Relaxed structures from a DFT study of these cases:
- solid Hf(C11H19NSi)Cl2 (C11H19NSi has SMILES CC(C)(C)[N-][Si](C)(C)c1ccc[cH-]1); molecular crystal, 2 formula units per primitive cell, hypothetical packing copied from the Ti analogue, an ordered model of a disordered crystal
- gaseous Hf(C11H19NSi)Cl2 (C11H19NSi has SMILES CC(C)(C)[N-][Si](C)(C)c1ccc[cH-]1); 2 formula units per primitive cell, hypothetical packing copied from the Ti analogue, an ordered model of a disordered crystal

They can include metastable forms, forms that only their symmetry keeps from distorting, and reference structures, such as a clean host or a free molecule. Many lattices were held, and may come from another functional.

The crystal (Hf(C11H19NSi)Cl2), relaxed in rev-vdW-DF2 with the lattice free:
{"group": "P-1", "cell": {"a": 8.308, "b": 8.383, "c": 12.858, "alpha": 74.24, "beta": 89.58, "gamma": 62.73}, "sites": [["C", "2i", 0.0649, 0.1595, 0.6542], ["C", "2i", 0.0682, 0.1894, 0.2316], ["C", "2i", 0.1389, 0.6966, 0.3774], ["C", "2i", 0.1659, 0.5034, 0.3759], ["C", "2i", 0.204, 0.6811, 0.493], ["C", "2i", 0.3357, 0.9351, 0.0582], ["C", "2i", 0.378, 0.3203, 0.91], ["C", "2i", 0.4049, 0.2535, 0.8177], ["C", "2i", 0.4166, 0.9061, 0.1643], ["C", "2i", 0.4206, 0.9453, 0.3958], ["C", "2i", 0.4609, 0.7966, 0.013], ["Cl", "2i", 0.1292, 0.649, 0.0702], ["Cl", "2i", 0.4238, 0.685, 0.7433], ["H", "2i", 0.0086, 0.7734, 0.7009], ["H", "2i", 0.0251, 0.8074, 0.8304], ["H", "2i", 0.0863, 0.4572, 0.4339], ["H", "2i", 0.0904, 0.0207, 0.6501], ["H", "2i", 0.1077, 0.2993, 0.1945], ["H", "2i", 0.1129, 0.1427, 0.7382], ["H", "2i", 0.1179, 0.5089, 0.2945], ["H", "2i", 0.1324, 0.6264, 0.5534], ["H", "2i", 0.1479, 0.2049, 0.5986], ["H", "2i", 0.1765, 0.8194, 0.4998], ["H", "2i", 0.197, 0.0415, 0.0201], ["H", "2i", 0.2566, 0.4403, 0.9202], ["H", "2i", 0.3088, 0.3192, 0.7426], ["H", "2i", 0.3106, 0.3957, 0.3991], ["H", "2i", 0.3426, 0.9777, 0.4637], ["H", "2i", 0.3521, 0.5855, 0.5157], ["H", "2i", 0.4379, 0.7824, 0.9334], ["H", "2i", 0.4593, 0.1947, 0.5715], ["H", "2i", 0.4695, 0.0498, 0.3673], ["Hf", "2i", 0.3656, 0.6403, 0.1795], ["N", "2i", 0.2461, 0.7568, 0.298], ["Si", "2i", 0.2796, 0.9557, 0.279]]}

A free molecule (11 C, 2 Cl, 19 H, 1 Hf, 1 N and 1 Si atoms), relaxed in rev-vdW-DF2:
35
pbc="F F F"
H -2.567 -0.8 1.611
H -1.969 -2.308 0.853
H -3.525 -1.591 0.348
H -1.129 -2.286 -1.558
H -1.266 -0.793 -2.534
H -2.733 -1.655 -2.026
H -3.59 0.535 -0.989
H -2.083 1.363 -1.457
H -2.605 1.365 0.25
H 1.851 -2.016 -1.39
H 1.122 -1.348 -2.867
H 2.722 -0.78 -2.335
H -0.028 1.577 -2.863
H 1.618 2.124 -2.473
H 0.244 2.626 -1.452
H 2.042 2.061 3.593
H 3.019 -0.457 3.543
H 1.283 2.707 1.095
H 2.87 -1.357 1.014
Cl 0.135 -2.18 3.003
Cl -1.279 1.368 3.092
N -0.401 -0.202 0.041
C -2.495 -1.361 0.663
C -1.718 -1.368 -1.709
C -2.56 0.761 -0.669
C -1.777 -0.54 -0.418
C 1.726 -1.097 -1.983
C 0.663 1.79 -2.033
C 2.148 1.432 2.711
C 2.663 0.108 2.685
C 1.772 1.778 1.387
C 2.604 -0.353 1.344
C 2.043 0.673 0.515
Si 0.956 0.278 -0.963
Hf 0.245 -0.052 1.973
